Relaxed crystal structures

K6HgCl8 (Fm-3m), relaxed in r2SCAN+rVV10:
{"group": "Fm-3m", "cell": {"a": 12.359}, "sites": [["K", "24d", 0, 0.25, 0.25], ["Hg", "4a", 0, 0, 0], ["Cl", "8c", 0.25, 0.25, 0.25], ["Cl", "24e", 0.2197, 0, 0]]}

K2PdCl6 (Fm-3m), relaxed in r2SCAN+rVV10:
{"group": "Fm-3m", "cell": {"a": 9.618}, "sites": [["K", "8c", 0.25, 0.25, 0.25], ["Pd", "4a", 0, 0, 0], ["Cl", "24e", 0.2414, 0, 0]]}

K2NiCl6 (Fm-3m), relaxed in r2SCAN+rVV10:
{"group": "Fm-3m", "cell": {"a": 9.457}, "sites": [["K", "8c", 0.25, 0.25, 0.25], ["Ni", "4a", 0, 0, 0], ["Cl", "24e", 0.2353, 0, 0]]}

K2CuRhCl6 (Fm-3m), relaxed in r2SCAN+rVV10:
{"group": "Fm-3m", "cell": {"a": 9.608}, "sites": [["K", "8c", 0.25, 0.25, 0.25], ["Rh", "4a", 0, 0, 0], ["Cu", "4b", 0.5, 0.5, 0.5], ["Cl", "24e", 0.2469, 0, 0]]}

K2SnCl6 (Fm-3m), relaxed in r2SCAN+rVV10:
{"group": "Fm-3m", "cell": {"a": 9.882}, "sites": [["K", "8c", 0.25, 0.25, 0.25], ["Sn", "4a", 0, 0, 0], ["Cl", "24e", 0.2465, 0, 0]]}

K2CuInCl6 (Fm-3m), relaxed in r2SCAN+rVV10:
{"group": "Fm-3m", "cell": {"a": 9.966}, "sites": [["K", "8c", 0.25, 0.25, 0.25], ["In", "4a", 0, 0, 0], ["Cu", "4b", 0.5, 0.5, 0.5], ["Cl", "24e", 0.2533, 0, 0]]}

K2CuCoCl6 (C2/m), relaxed in r2SCAN+rVV10:
{"group": "C2/m", "cell": {"a": 9.348, "b": 9.663, "c": 6.767, "beta": 132.78}, "sites": [["K", "4g", 0, 0.2459, 0], ["Cu", "2c", 0, 0, 0.5], ["Co", "2d", 0, 0.5, 0.5], ["Cl", "4h", 0, 0.2388, 0.5], ["Cl", "4i", 0.2103, 0, 0.4302], ["Cl", "4i", 0.3052, 0, 0.0422]]}

K2CuGaCl6 (Fm-3m), relaxed in r2SCAN+rVV10:
{"group": "Fm-3m", "cell": {"a": 9.695}, "sites": [["K", "8c", 0.25, 0.25, 0.25], ["Ga", "4a", 0, 0, 0], ["Cu", "4b", 0.5, 0.5, 0.5], ["Cl", "24e", 0.246, 0, 0]]}

K2AuRhCl6 (Fm-3m), relaxed in r2SCAN+rVV10:
{"group": "Fm-3m", "cell": {"a": 9.903}, "sites": [["K", "8c", 0.25, 0.25, 0.25], ["Rh", "4a", 0, 0, 0], ["Au", "4b", 0.5, 0.5, 0.5], ["Cl", "24e", 0.2389, 0, 0]]}

K2TeCl6 (Fm-3m), relaxed in r2SCAN+rVV10:
{"group": "Fm-3m", "cell": {"a": 10.033}, "sites": [["K", "8c", 0.25, 0.25, 0.25], ["Te", "4a", 0, 0, 0], ["Cl", "24e", 0.2528, 0, 0]]}

K2NiCl6 (P63mc), relaxed in r2SCAN+rVV10:
{"group": "P6_3mc", "cell": {"a": 6.657, "c": 11.033}, "sites": [["Ni", "2b", "1/3", "2/3", 0.25], ["K", "2b", "1/3", "2/3", 0.8741], ["K", "2a", 0, 0, 0.1302], ["Cl", "6c", 0.1737, 0.8263, 0.3645], ["Cl", "6c", 0.4896, 0.5104, 0.1322]]}

K2NiCl6 (P-3m1), relaxed in r2SCAN+rVV10:
{"group": "P-3m1", "cell": {"a": 6.593, "c": 5.775}, "sites": [["Ni", "1a", 0, 0, 0], ["K", "2d", "1/3", "2/3", 0.7708], ["Cl", "6i", 0.1601, 0.8399, 0.2207]]}
